Relaxed point defects in CdAg2O4 (I41/a)

Each is one defect in a periodic cell, named by the atoms that it adds and removes. Nearby atoms may have rearranged, and its site needn't be the most stable one. Unless it was free, the lattice is the bulk crystal's, which may come from another functional.

O in place of one Cd atom (Ag20Cd9O41, charge -1, atomic moments summing to 0.9 μB), loosely relaxed in r2SCAN:
70
Lattice="0 0 -10.0318 8.8117 2.9372 -5.0159 2.9372 -8.8117 -5.0159" pbc="T T T"
O 9.56 -5.64 -18.307
O 10.767 -3.163 -16.774
Cd 8.855 -4.385 -16.366
O 9.991 -6.418 -15.824
O 7.617 -2.366 -15.795
O 9.967 -0.56 -15.758
Ag 5.909 -5.862 -15.146
Ag 5.865 -2.941 -15.04
O 7.638 -5.302 -14.324
O 9.956 -3.493 -14.304
O 7.641 0.547 -14.309
Cd 8.814 -1.475 -13.778
O 3.764 -6.976 -13.591
O 4.832 -6.236 -13.369
O 6.759 -2.634 -13.276
O 4.971 -0.309 -13.26
Ag 7.31 -4.413 -12.555
Ag 10.252 -4.435 -12.56
Ag 7.351 1.487 -12.567
Ag 4.353 -4.398 -12.533
O 7.834 -6.19 -11.828
O 9.689 -2.677 -11.798
O 3.837 -2.625 -11.779
O 7.94 -0.28 -11.793
Cd 5.887 -1.451 -11.272
Cd 5.879 -7.426 -11.186
O 4.685 -5.352 -10.815
O 10.513 -5.362 -10.834
O 7.036 -3.539 -10.775
O 4.694 0.611 -10.768
Ag 8.769 -5.899 -10.063
Ag 2.898 -5.868 -10.044
Ag 2.93 -2.954 -10.01
Ag 8.811 -2.943 -10.024
Ag 2.932 -0.017 -10.024
Ag 8.808 0.012 -10.014
O 7.009 -6.47 -9.299
O 4.705 -2.381 -9.285
O 10.492 -2.186 -9.324
O 1.266 -0.806 -9.335
O 7.028 -0.554 -9.286
Cd 5.869 -4.412 -8.812
Cd 5.869 1.475 -8.788
O 3.849 -5.586 -8.316
O 7.888 -3.217 -8.269
O 3.832 0.285 -8.257
O 7.888 2.628 -8.298
O 2.06 -3.304 -8.239
Ag 4.415 -7.339 -7.572
Ag 1.496 -1.527 -7.515
Ag 4.406 -1.485 -7.518
Ag 7.323 -1.46 -7.524
Ag 10.234 -1.422 -7.51
O 6.823 -5.537 -6.838
O 4.972 -3.25 -6.773
O 0.99 0.234 -6.75
O 6.752 0.297 -6.772
Cd 2.899 -4.434 -6.253
Cd 8.801 1.506 -6.231
O 4.175 -6.362 -5.891
O 1.767 -2.379 -5.73
O 4.124 -0.616 -5.737
Ag 0.01 -0.015 -5.034
Ag 5.878 -0.016 -5
O 4.097 -3.502 -4.266
O 1.774 0.515 -4.277
Cd 2.921 -1.484 -3.738
O 0.864 -2.587 -3.223
Ag 4.416 1.471 -2.516
O 2.044 -0.28 -1.764

Ag in place of one O atom (Ag21Cd10O39, charge +1), relaxed in r2SCAN:
70
Lattice="0 0 -10.0318 8.8117 2.9372 -5.0159 2.9372 -8.8117 -5.0159" pbc="T T T"
O 9.786 -5.568 -18.327
O 10.859 -3.258 -16.814
Cd 8.821 -4.421 -16.303
O 7.654 -2.405 -15.794
Ag 5.883 -5.871 -15.054
Ag 5.89 -2.966 -15.043
O 7.636 -5.346 -14.277
O 9.976 -3.528 -14.334
O 7.696 0.55 -14.304
Cd 8.834 -1.48 -13.769
O 4.913 -6.18 -13.322
O 6.785 -2.664 -13.284
O 5.008 -0.303 -13.221
Ag 10.236 -4.467 -12.609
Ag 1.474 -4.409 -12.536
Ag 4.415 -4.417 -12.534
Ag 7.324 -4.427 -12.528
Ag 4.439 1.453 -12.464
Ag 7.391 1.461 -12.55
Ag 3.754 -7.702 -12.105
O 7.92 -6.177 -11.765
O 3.862 -2.653 -11.781
O 9.707 -2.695 -11.829
O 7.925 -0.31 -11.772
Cd 5.874 -1.469 -11.268
Cd 6.155 -7.379 -11.025
O 10.527 -5.435 -10.901
O 4.719 -5.364 -10.784
O 1.197 -3.547 -10.756
O 7.009 -3.533 -10.771
O 7.048 2.35 -10.802
O 4.669 0.529 -10.71
Ag 8.763 -2.924 -10.068
Ag 2.934 -5.876 -10.021
Ag 8.822 -5.891 -10.012
Ag 2.948 -2.938 -10.019
Ag 8.809 -0.026 -9.991
Ag 8.838 2.803 -10.03
Ag 2.889 0.024 -9.943
O 10.516 -2.261 -9.352
O 4.695 -2.357 -9.267
O 7.033 -0.588 -9.269
O 7.096 -6.408 -9.183
O 1.113 -0.391 -9.125
Cd 5.877 -4.39 -8.753
Cd 5.854 1.421 -8.773
O 3.861 -5.604 -8.3
O 2.054 -3.25 -8.27
O 7.914 -3.239 -8.285
O 7.838 2.553 -8.251
O 3.804 0.292 -8.179
O 9.69 0.289 -8.218
Ag 4.428 -7.376 -7.575
Ag 4.404 -1.489 -7.491
Ag 7.338 -1.497 -7.513
Ag 1.45 -1.427 -7.397
O 4.994 -3.258 -6.78
O 6.815 -5.579 -6.749
O 6.764 0.247 -6.745
Cd 2.922 -4.356 -6.372
Cd 8.81 1.4 -6.282
O 4.144 -6.354 -5.883
O 1.778 -2.408 -5.681
O 4.159 -0.652 -5.684
Ag 5.924 -0.047 -4.96
Cd 2.735 -7.176 -4.383
O 4.126 -3.522 -4.258
O 1.82 0.47 -4.297
Cd 2.97 -1.523 -3.701
O 2.001 -0.297 -1.688

Ag in place of one O atom (Ag21Cd10O39, charge +3), relaxed in r2SCAN:
70
Lattice="0 0 -10.0318 8.8117 2.9372 -5.0159 2.9372 -8.8117 -5.0159" pbc="T T T"
O 9.813 -5.541 -18.366
O 10.873 -3.278 -16.815
Cd 8.797 -4.375 -16.327
O 9.963 -6.398 -15.846
O 7.638 -2.379 -15.802
Ag 5.884 -5.843 -15.063
Ag 5.882 -2.939 -15.035
O 7.635 -5.328 -14.281
O 9.974 -3.477 -14.346
O 7.708 0.575 -14.304
Cd 8.798 -1.481 -13.785
O 4.944 -6.12 -13.322
O 6.783 -2.644 -13.282
O 5.012 -0.276 -13.206
Ag 10.231 -4.442 -12.647
Ag 7.395 1.499 -12.564
Ag 1.492 -4.41 -12.54
Ag 4.422 -4.382 -12.515
Ag 7.318 -4.41 -12.529
Ag 4.442 1.474 -12.445
Ag 3.848 -7.633 -12.206
O 7.909 -6.165 -11.774
O 9.705 -2.695 -11.833
O 7.912 -0.268 -11.773
O 3.864 -2.631 -11.745
Cd 5.873 -1.452 -11.255
O 10.534 -5.46 -10.963
Cd 6.17 -7.35 -10.941
O 4.727 -5.383 -10.792
O 1.209 -3.53 -10.766
O 6.995 -3.513 -10.772
O 4.635 0.532 -10.696
Ag 8.746 -2.908 -10.074
Ag 8.794 2.866 -10.069
Ag 2.943 -5.868 -10.026
Ag 8.837 -5.886 -10.038
Ag 2.944 -2.912 -10.003
Ag 8.787 -0.004 -9.991
Ag 2.873 0.056 -9.906
O 10.501 -2.238 -9.361
O 7.017 -0.535 -9.262
O 7.128 -6.372 -9.157
O 4.682 -2.332 -9.241
O 1.13 -0.299 -8.964
Cd 5.878 -4.362 -8.739
Cd 5.815 1.442 -8.747
O 3.871 -5.589 -8.305
O 2.02 -3.244 -8.262
O 7.907 -3.205 -8.288
O 7.848 2.579 -8.315
O 3.765 0.31 -8.141
Ag 4.414 -7.362 -7.565
Ag 4.396 -1.466 -7.465
Ag 7.324 -1.468 -7.515
Ag 1.448 -1.497 -7.384
O 4.981 -3.236 -6.766
O 6.812 -5.558 -6.748
O 6.745 0.271 -6.744
Cd 2.944 -4.373 -6.349
Cd 8.797 1.378 -6.34
O 4.141 -6.357 -5.869
O 1.771 -2.448 -5.697
O 4.147 -0.63 -5.657
Ag 5.924 -0.026 -4.949
Cd 2.659 -7.152 -4.431
O 1.77 0.474 -4.306
O 4.123 -3.484 -4.229
Cd 2.982 -1.489 -3.663
O 0.899 -2.651 -3.219
O 1.972 -0.275 -1.652

Ag in place of one O atom (Ag21Cd10O39, charge +2, atomic moments summing to 0.9 μB), relaxed in r2SCAN:
70
Lattice="0 0 -10.0318 8.8117 2.9372 -5.0159 2.9372 -8.8117 -5.0159" pbc="T T T"
O 9.803 -5.564 -18.339
O 10.863 -3.279 -16.81
Cd 8.808 -4.409 -16.312
O 9.971 -6.449 -15.821
O 7.646 -2.4 -15.796
Ag 5.888 -5.871 -15.057
Ag 5.885 -2.963 -15.04
O 7.639 -5.347 -14.277
O 9.977 -3.509 -14.336
O 7.702 0.558 -14.304
Cd 8.81 -1.491 -13.779
O 4.92 -6.172 -13.326
O 6.78 -2.665 -13.282
O 5.014 -0.3 -13.218
Ag 10.238 -4.456 -12.622
Ag 7.396 1.469 -12.552
Ag 1.482 -4.42 -12.536
Ag 4.418 -4.417 -12.527
Ag 7.325 -4.427 -12.529
Ag 4.443 1.452 -12.459
Ag 3.793 -7.687 -12.136
O 7.93 -6.177 -11.771
O 3.864 -2.659 -11.766
O 9.711 -2.699 -11.828
O 7.922 -0.3 -11.775
Cd 5.875 -1.473 -11.263
Cd 6.172 -7.369 -11.002
O 10.539 -5.451 -10.926
O 4.725 -5.387 -10.789
O 1.203 -3.547 -10.761
O 7.007 -3.53 -10.773
O 4.656 0.518 -10.709
Ag 8.759 -2.926 -10.068
Ag 2.94 -5.881 -10.023
Ag 8.836 -5.896 -10.021
Ag 2.948 -2.935 -10.014
Ag 8.804 -0.027 -9.995
Ag 8.812 2.816 -10.041
Ag 2.885 0.03 -9.933
O 10.514 -2.264 -9.351
O 4.69 -2.356 -9.256
O 7.031 -0.576 -9.268
O 7.115 -6.402 -9.176
O 1.121 -0.361 -9.062
Cd 5.835 1.416 -8.762
Cd 5.881 -4.387 -8.749
O 3.868 -5.602 -8.304
O 2.039 -3.26 -8.267
O 7.913 -3.234 -8.286
O 7.843 2.561 -8.276
O 3.784 0.291 -8.165
Ag 4.426 -7.374 -7.575
Ag 4.403 -1.487 -7.481
Ag 7.335 -1.493 -7.515
Ag 1.452 -1.471 -7.403
O 4.989 -3.255 -6.774
O 6.816 -5.581 -6.749
O 6.76 0.252 -6.748
Cd 2.938 -4.37 -6.349
Cd 8.809 1.38 -6.307
O 4.148 -6.365 -5.88
O 1.776 -2.423 -5.691
O 4.156 -0.645 -5.675
Ag 5.927 -0.044 -4.958
Cd 2.713 -7.173 -4.401
O 1.788 0.464 -4.307
O 4.124 -3.518 -4.247
Cd 2.979 -1.516 -3.688
O 0.893 -2.66 -3.213
O 1.991 -0.293 -1.68

Cd in place of one O atom (Ag20Cd11O39, charge +2), relaxed in r2SCAN:
70
Lattice="0 0 -10.0318 8.8117 2.9372 -5.0159 2.9372 -8.8117 -5.0159" pbc="T T T"
O 9.824 -5.54 -18.345
Ag 10.278 -1.465 -17.546
O 10.856 -3.263 -16.809
Cd 8.813 -4.4 -16.301
O 10.003 -6.442 -15.842
O 7.647 -2.387 -15.797
Ag 5.893 -5.836 -15.078
Ag 5.887 -2.945 -15.038
O 7.641 -5.326 -14.285
O 9.952 -3.467 -14.327
O 7.702 0.569 -14.317
Cd 8.815 -1.455 -13.756
O 4.913 -6.119 -13.362
O 6.774 -2.649 -13.277
O 5.011 -0.286 -13.205
Ag 10.227 -4.446 -12.636
Ag 7.39 1.475 -12.569
Ag 4.411 -4.385 -12.534
Ag 7.316 -4.414 -12.53
Ag 4.443 1.466 -12.446
Cd 3.803 -7.564 -12.166
O 7.925 -6.161 -11.768
O 9.709 -2.691 -11.818
O 3.849 -2.638 -11.763
O 7.91 -0.296 -11.775
Cd 5.863 -1.454 -11.257
O 10.53 -5.465 -10.958
Cd 6.24 -7.398 -10.945
O 4.697 -5.446 -10.83
O 1.191 -3.527 -10.754
O 6.993 -3.528 -10.769
O 4.635 0.533 -10.691
Ag 8.745 -2.912 -10.065
Ag 8.843 -5.876 -10.021
Ag 2.914 -5.85 -10.009
Ag 2.93 -2.898 -10.009
Ag 8.788 -0.031 -9.986
Ag 2.857 0.069 -9.895
O 4.678 -2.334 -9.26
O 10.498 -2.24 -9.347
O 7.009 -0.565 -9.267
O 7.128 -6.368 -9.155
O 1.084 -0.253 -8.986
Cd 5.846 1.442 -8.777
Cd 5.878 -4.367 -8.747
O 3.865 -5.574 -8.308
O 2.029 -3.167 -8.256
O 7.903 -3.222 -8.283
O 7.847 2.595 -8.316
O 9.68 0.289 -8.216
O 3.773 0.318 -8.133
Ag 4.424 -7.357 -7.581
Ag 4.395 -1.477 -7.48
Ag 7.322 -1.483 -7.515
Ag 1.427 -1.397 -7.31
O 6.826 -5.557 -6.754
O 4.993 -3.243 -6.778
O 6.743 0.259 -6.748
Cd 2.924 -4.337 -6.39
Cd 8.787 1.389 -6.328
O 4.154 -6.318 -5.905
O 1.771 -2.441 -5.66
O 4.163 -0.671 -5.658
Ag 0.061 -0.148 -5.061
Ag 5.93 -0.042 -4.95
Cd 2.682 -7.137 -4.49
O 1.834 0.474 -4.303
O 4.122 -3.481 -4.243
Cd 2.97 -1.508 -3.664
O 1.966 -0.265 -1.646

Cd in place of one O atom (Ag20Cd11O39, charge +1, atomic moments summing to 0.9 μB), relaxed in r2SCAN:
70
Lattice="0 0 -10.0318 8.8117 2.9372 -5.0159 2.9372 -8.8117 -5.0159" pbc="T T T"
O 9.813 -5.535 -18.338
Ag 10.277 -1.463 -17.549
O 10.865 -3.26 -16.819
Cd 8.823 -4.411 -16.296
O 9.96 -6.438 -15.846
O 7.655 -2.393 -15.798
Ag 5.883 -5.837 -15.068
Ag 5.893 -2.944 -15.04
O 7.631 -5.325 -14.277
O 9.954 -3.496 -14.326
O 7.713 0.57 -14.317
Cd 8.834 -1.454 -13.753
O 4.91 -6.123 -13.346
O 6.784 -2.648 -13.279
O 5.016 -0.283 -13.207
Ag 10.218 -4.468 -12.619
Ag 7.386 1.481 -12.564
Ag 4.409 -4.38 -12.531
Ag 7.313 -4.414 -12.524
Ag 4.445 1.467 -12.443
Cd 3.806 -7.6 -12.161
O 7.909 -6.163 -11.755
O 9.703 -2.692 -11.822
O 3.853 -2.623 -11.776
O 7.915 -0.289 -11.771
Cd 5.868 -1.449 -11.259
Cd 6.227 -7.4 -10.935
O 10.52 -5.452 -10.927
O 4.695 -5.429 -10.822
O 1.187 -3.528 -10.76
O 6.989 -3.525 -10.767
O 4.647 0.525 -10.697
Ag 8.744 -2.908 -10.068
Ag 2.912 -5.858 -10.01
Ag 8.831 -5.871 -10.009
Ag 2.935 -2.921 -10.019
Ag 8.798 -0.01 -9.986
Ag 2.861 0.07 -9.914
O 10.497 -2.24 -9.35
O 4.681 -2.34 -9.264
O 7.016 -0.577 -9.272
O 7.119 -6.365 -9.147
O 1.08 -0.224 -9.042
Cd 5.852 1.439 -8.782
Cd 5.87 -4.367 -8.743
O 3.859 -5.573 -8.306
O 2.047 -3.244 -8.279
O 7.905 -3.229 -8.284
O 7.806 2.553 -8.26
O 3.786 0.32 -8.152
O 9.677 0.295 -8.21
Ag 4.434 -7.347 -7.581
Ag 4.393 -1.475 -7.486
Ag 7.326 -1.488 -7.516
Ag 1.443 -1.394 -7.347
O 4.995 -3.24 -6.779
O 6.815 -5.557 -6.749
O 6.747 0.251 -6.748
Cd 2.91 -4.329 -6.398
Cd 8.784 1.406 -6.331
O 4.145 -6.302 -5.901
O 4.173 -0.667 -5.666
O 1.787 -2.437 -5.644
Ag 0.045 -0.111 -5.046
Ag 5.938 -0.042 -4.951
Cd 2.692 -7.128 -4.473
O 1.863 0.508 -4.299
O 4.132 -3.481 -4.244
Cd 2.955 -1.504 -3.688
O 1.978 -0.266 -1.663

Ag in place of one Cd atom (Ag49Cd23O96, charge +1), relaxed in r2SCAN:
168
Lattice="5.8745 -5.8745 10.0318 -5.8745 5.8745 10.0318 -5.8745 -11.7489 0" pbc="T T T"
O -1.146 -2.348 0.726
Ag -5.875 -10.278 1.44
O -4.074 -9.21 1.686
O -2.056 -5.588 1.764
Ag -4.395 -13.201 2.52
Ag -4.463 -7.384 2.481
Ag -1.508 -7.352 2.513
Ag -1.412 -1.426 2.48
O -4.947 -5.612 3.242
O -0.928 -3.199 3.242
O -4.944 -11.458 3.304
O -6.811 -9.101 3.312
Cd -2.92 -10.304 3.832
Cd -2.937 -4.406 3.763
O -4.119 -8.275 4.246
O -1.758 -0.539 4.245
O -1.77 -6.439 4.274
O -4.105 -2.374 4.274
O 1.761 -2.376 4.266
Ag -5.872 -8.811 5.046
Ag -0.007 -8.809 5.017
Ag -5.867 -5.877 5.009
Ag -0.003 -5.872 5.018
Ag -5.871 -2.94 5.017
Ag -0.008 -2.933 5.009
Ag -0.005 0.001 5.042
O -4.111 -11.196 5.784
O -7.639 -9.363 5.788
O -1.769 -9.373 5.771
O -4.108 -5.31 5.761
O 1.762 -5.308 5.764
O -1.765 -3.501 5.761
O -4.106 0.562 5.772
Cd -2.932 -13.225 6.276
Cd -8.819 -7.334 6.276
Cd -2.927 -7.334 6.28
Cd -2.946 -1.477 6.28
O -0.902 -12.042 6.773
O -4.951 -8.514 6.791
O 0.907 -8.513 6.775
O -6.771 -6.162 6.772
O -0.892 -6.17 6.783
O -4.981 -2.642 6.782
O 0.898 -2.649 6.772
O -0.921 -0.296 6.789
Ag -4.398 -10.282 7.54
Ag -1.463 -10.281 7.529
Ag -7.348 -4.405 7.525
Ag -4.41 -4.405 7.524
Ag -1.464 -4.407 7.525
Ag 1.474 -4.406 7.525
Ag -4.411 1.469 7.53
Ag -1.476 1.471 7.542
O -2.024 -14.4 8.269
O -3.841 -12.051 8.275
O -7.909 -8.509 8.276
O -2.021 -8.517 8.275
O -9.724 -6.16 8.266
O -3.836 -6.165 8.271
O 2.054 -6.168 8.279
O -7.929 -2.643 8.278
O -2.039 -2.646 8.271
O -3.853 -0.295 8.275
Cd -0.005 -13.223 8.737
Cd -5.867 -7.339 8.784
Cd 0.016 -7.34 8.79
Cd -5.89 -1.472 8.79
Cd -0.007 -1.473 8.783
O 4.739 -5.314 9.2
O -1.167 -11.196 9.285
O -4.693 -9.378 9.296
O 1.19 -9.378 9.288
O -7.069 -5.314 9.287
O -1.159 -5.31 9.286
O -4.715 -3.502 9.286
O 1.196 -3.496 9.287
O -7.064 0.564 9.289
O -1.181 0.564 9.296
O -4.707 2.381 9.286
Ag -2.931 -11.762 10.03
Ag 2.923 -11.758 10.03
Ag -8.817 -8.8 10.032
Ag -2.923 -8.811 10.033
Ag 2.951 -8.802 10.03
Ag -8.832 -5.855 10.038
Ag -2.928 -5.872 10.03
Ag 3.019 -5.857 9.999
Ag -8.893 -2.955 9.999
Ag 2.959 -2.958 10.039
Ag -2.946 -2.939 10.031
Ag -2.951 -0.001 10.033
O -1.143 -14.196 10.819
O -4.696 -12.328 10.766
O 1.146 -12.335 10.758
O -7.052 -8.232 10.767
O -1.154 -8.244 10.776
O -10.602 -6.372 10.814
O -4.696 -6.431 10.771
O 1.256 -6.411 10.79
O -7.129 -2.398 10.79
O -1.178 -2.379 10.772
O -4.719 -0.567 10.776
Cd -5.874 -10.281 11.278
Cd 0.011 -10.277 11.281
Cd -5.885 -4.404 11.285
Cd 0.011 -4.407 11.286
Cd -5.884 1.465 11.281
O 4.075 -5.473 11.719
O -2.021 -11.474 11.788
O -3.829 -9.106 11.789
O 2.059 -9.098 11.797
O -7.927 -5.562 11.8
O -2.021 -5.582 11.791
O 2.053 -3.251 11.801
O -3.853 -3.23 11.792
O -2.045 0.294 11.789
O -3.851 2.66 11.79
Ag -7.345 -7.335 12.528
Ag -4.399 -7.339 12.529
Ag -1.451 -7.345 12.537
Ag 1.508 -7.334 12.545
Ag -4.423 -1.466 12.537
Ag -1.476 -1.473 12.529
Ag 1.47 -1.477 12.527
Ag -1.479 -13.235 12.554
O -4.972 -11.457 13.253
O -6.778 -9.104 13.254
O -0.886 -9.114 13.281
O -4.973 -5.579 13.28
O 0.93 -5.575 13.293
O -6.807 -3.237 13.292
O -0.902 -3.232 13.281
O -4.988 0.302 13.282
Cd -2.936 -10.277 13.78
Cd -2.938 -4.406 13.785
Cd -2.939 1.465 13.781
Cd 2.919 -4.382 13.863
O -1.762 -12.308 14.298
O -4.104 -8.245 14.284
O -7.634 -6.453 14.302
O -1.753 -6.441 14.295
O -4.122 -2.371 14.296
O 1.758 -2.359 14.302
O -1.771 -0.568 14.285
Ag -5.875 -8.811 15.013
Ag -5.869 -5.876 15.045
Ag 0.007 -5.877 15.05
Ag -0.005 -2.935 15.046
Ag 0 0 15.012
O -4.103 -11.197 15.756
O -7.645 -9.361 15.757
O -1.76 -9.377 15.794
O -4.109 -5.301 15.788
O -1.765 -3.51 15.789
Cd -2.939 -7.339 16.284
Cd -2.934 -1.473 16.285
O -4.97 -8.515 16.764
O -0.906 -6.175 16.808
O 0.901 -2.645 16.806
O -0.903 -0.296 16.765
Ag -7.335 -10.279 17.505
Ag -4.413 -10.28 17.505
Ag -4.401 -4.402 17.552
Ag -1.473 -4.41 17.552
O -3.841 -6.169 18.294
O -2.033 -2.643 18.295
Cd 0.006 -1.463 18.771
O -4.739 -9.372 19.231

Cd in place of one Ag atom (Ag47Cd25O96, charge -1), loosely relaxed in r2SCAN:
168
Lattice="5.8745 -5.8745 10.0318 -5.8745 5.8745 10.0318 -5.8745 -11.7489 0" pbc="T T T"
O -1.154 -2.372 0.722
Cd -5.838 -10.299 1.259
O -3.814 -9.068 1.752
O -2.041 -5.578 1.762
Ag -4.403 -7.322 2.502
Ag -1.511 -1.481 2.492
O -4.882 -11.386 3.099
O -6.767 -9.124 3.271
O -4.983 -5.565 3.253
O -0.928 -3.236 3.251
Cd -2.939 -10.284 3.78
Cd -2.945 -4.404 3.765
O -1.929 -0.63 4.23
O -4.108 -8.214 4.271
O -1.763 -6.443 4.27
O -4.153 -2.39 4.262
O 1.716 -2.272 4.26
Ag -5.854 -8.824 5.027
Ag -5.874 -5.88 5.017
Ag -0.001 -5.869 5.015
Ag -0.021 -2.924 5.005
Cd 0 0.001 5.016
O -3.945 -11.118 5.802
O -7.59 -9.476 5.773
O -1.722 -9.359 5.77
O -4.112 -5.306 5.762
O 1.762 -5.282 5.75
O -1.767 -3.534 5.762
O -4.137 0.57 5.768
Cd -2.937 -13.174 6.273
Cd -8.79 -7.377 6.268
Cd -2.929 -7.345 6.267
Cd -2.935 -1.465 6.252
O -0.863 -12.035 6.788
O -4.946 -8.513 6.782
O 0.925 -8.506 6.783
O -6.772 -6.181 6.777
O -0.891 -6.183 6.779
O -4.981 -2.647 6.774
O 0.892 -2.625 6.762
O -0.992 -0.362 6.933
Ag -1.472 -16.141 7.521
Ag -4.363 -10.268 7.541
Ag -1.452 -10.276 7.53
Ag -7.34 -4.411 7.514
Ag -4.408 -4.407 7.525
Ag -1.471 -4.427 7.53
Ag 1.465 -4.384 7.514
Ag -4.414 1.466 7.531
Ag -1.471 1.444 7.588
O -9.682 -6.165 8.236
O -2.037 -14.379 8.27
O -3.837 -12.043 8.29
O -7.905 -8.497 8.267
O -2.04 -8.517 8.277
O -3.834 -6.17 8.27
O 2.033 -6.152 8.256
O -2.06 -2.68 8.28
O -7.901 -2.644 8.256
O -3.865 -0.292 8.295
Cd 0.001 -13.218 8.785
Cd -5.871 -7.355 8.775
Cd 0.005 -7.346 8.779
Cd -5.875 -1.472 8.775
Cd -0.036 -1.449 8.773
O -1.178 -11.185 9.295
O -4.72 -9.376 9.31
O 1.176 -9.377 9.286
O -7.015 -5.297 9.275
O -1.171 -5.321 9.294
O 4.704 -5.295 9.279
O -4.706 -3.513 9.291
O 1.168 -3.484 9.278
O -7.05 0.572 9.284
O -4.701 2.368 9.288
O -1.201 0.612 9.377
Ag -2.939 -11.757 10.046
Ag 2.937 -11.743 10.029
Ag -2.947 -8.817 10.042
Ag 2.947 -8.806 10.023
Ag -8.78 -5.879 9.999
Ag -2.937 -5.88 10.035
Ag 2.939 -5.866 10.018
Ag -8.802 -2.926 10.021
Ag -2.946 -2.948 10.043
Ag 2.937 -2.937 10.032
Ag -2.937 2.937 10.032
Ag -2.969 0.005 10.065
O -10.548 -6.486 10.687
O -1.168 -14.139 10.787
O -4.704 -12.328 10.785
O 1.171 -12.302 10.77
O -7.048 -8.242 10.776
O -1.176 -8.246 10.778
O -4.699 -6.447 10.78
O 1.178 -6.438 10.769
O -7.043 -2.361 10.773
O -1.183 -2.369 10.785
O -4.734 -0.577 10.789
Cd -5.884 -10.282 11.299
Cd -0.004 -10.277 11.285
Cd -5.873 -4.403 11.289
Cd -0.001 -4.405 11.28
Cd -5.878 1.48 11.289
O -2.033 -11.471 11.809
O -3.842 -9.115 11.808
O 2.04 -9.106 11.787
O -7.884 -5.582 11.769
O -2.039 -5.581 11.798
O 3.837 -5.58 11.774
O -3.848 -3.23 11.808
O 2.037 -3.244 11.794
O -2.067 0.29 11.828
O -3.844 2.623 11.798
Ag -10.278 -7.318 12.477
Ag -7.335 -7.341 12.533
Ag -4.407 -7.346 12.544
Ag -1.478 -7.348 12.54
Ag 1.452 -7.347 12.534
Ag -7.341 -1.467 12.539
Ag -4.409 -1.463 12.55
Ag 1.472 -1.482 12.543
Ag -1.465 -13.239 12.55
Ag -1.475 -1.47 12.552
O -4.977 -11.465 13.283
O -6.787 -9.11 13.286
O -0.925 -9.117 13.281
O -4.963 -5.576 13.283
O 0.863 -5.587 13.276
O -6.767 -3.227 13.29
O -0.89 -3.234 13.286
O -4.977 0.306 13.287
Cd -2.944 -10.295 13.796
Cd -2.931 -4.402 13.793
Cd 2.937 -4.449 13.791
Cd -2.959 1.503 13.796
O -1.762 -12.341 14.314
O -4.121 -8.249 14.307
O -1.782 -6.453 14.304
O -7.612 -6.445 14.297
O -4.082 -2.357 14.308
O 1.783 -2.39 14.304
O -1.766 -0.563 14.313
Ag -5.888 -8.808 15.047
Ag -0.026 -8.825 15.045
Ag -5.857 -5.868 15.048
Ag -0.018 -5.881 15.048
Ag 0.014 -2.941 15.049
Ag 0 0 15.048
Ag -5.849 -2.923 15.051
O -4.108 -11.186 15.783
O -7.657 -9.358 15.792
O -1.793 -9.392 15.788
O -4.093 -5.296 15.792
O -1.754 -3.499 15.789
Cd -2.944 -7.347 16.303
Cd -2.93 -1.454 16.3
O -4.985 -8.515 16.81
O -0.912 -6.172 16.813
O 0.912 -2.639 16.81
O -0.897 -0.284 16.813
Ag -4.4 -10.278 17.544
Ag -4.397 -4.4 17.556
Ag -1.468 -4.403 17.552
O -3.836 -6.168 18.298
O -2.033 -2.634 18.288
Cd 0.009 -1.467 18.798
O -4.691 -9.38 19.311
